Relaxed surfaces of Mg3Pt4Ga (I4/mmm)

Miller indices refer to the conventional cell with roughly a = 4.2 Å, c = 14.3 Å. A slab's termination, or an adsorbate's site, needn't be the most stable one. Unless it was free, the lattice is the bulk crystal's, which may come from another functional.

A (114) slab with OH added as an adsorbate (4 Ga, 1 H, 12 Mg, 1 O and 16 Pt atoms), relaxed in RPBE with the first 16 atoms held:
34
Lattice="5.9382 0 0 2.9691 9.3865 0 0 0 21.3044" pbc="T T F"
Mg 5.939 0.413 5.749
Mg 2.969 5.105 5.841
Mg 5.939 5.07 5.848
Ga 2.967 0.392 6
Pt 1.528 2.682 6.001
Pt 4.411 2.68 6.002
Pt 4.471 7.507 6.123
Pt 7.407 7.508 6.124
Pt 4.486 0.499 8.249
Mg 5.938 2.895 8.198
Pt 4.468 5.296 8.239
Pt 7.408 5.295 8.24
Pt 1.453 0.498 8.25
Mg 2.969 2.926 8.268
Ga 2.969 7.605 8.262
Mg 5.938 7.615 8.333
Mg 2.958 5.616 10.444
Mg 2.972 0.893 10.511
Pt 4.483 3.341 10.534
Ga 5.94 5.611 10.525
Mg 5.938 0.927 10.573
Pt 1.458 3.319 10.565
Pt 4.442 7.944 10.61
Pt 7.438 7.958 10.613
Pt 4.423 5.794 12.625
Pt 4.424 1.32 12.74
Pt 1.527 1.474 12.741
Pt 7.448 5.847 12.669
Ga 2.988 3.617 12.826
Mg 5.941 8.216 13.03
Mg 2.969 8.26 13.04
Mg 5.924 3.612 13.05
O 4.468 8.869 14.248
H 4.486 9.245 15.139

A (114) slab (4 Ga, 12 Mg and 16 Pt atoms), relaxed in RPBE with the first 16 atoms held:
32
Lattice="5.9382 0 0 2.9691 9.3865 0 0 0 21.3044" pbc="T T F"
Mg 5.939 0.413 5.749
Mg 2.969 5.105 5.841
Mg 5.939 5.07 5.848
Ga 2.967 0.392 6
Pt 1.528 2.682 6.001
Pt 4.411 2.68 6.002
Pt 4.471 7.507 6.123
Pt 7.407 7.508 6.124
Pt 4.486 0.499 8.249
Mg 5.938 2.895 8.198
Pt 4.468 5.296 8.239
Pt 7.408 5.295 8.24
Pt 1.453 0.498 8.25
Mg 2.969 2.926 8.268
Ga 2.969 7.605 8.262
Mg 5.938 7.615 8.333
Mg 2.97 0.858 10.535
Mg 2.97 5.557 10.466
Ga 5.94 5.568 10.546
Mg 5.94 0.889 10.603
Pt 1.452 3.286 10.556
Pt 4.489 3.288 10.56
Pt 4.44 7.878 10.57
Pt 7.437 7.881 10.569
Pt 4.435 5.678 12.677
Pt 7.447 5.679 12.678
Pt 1.53 1.115 12.799
Pt 4.412 1.114 12.798
Ga 2.969 3.403 12.79
Mg 5.941 3.384 13.046
Mg 2.972 8.119 12.957
Mg 5.939 8.078 12.959
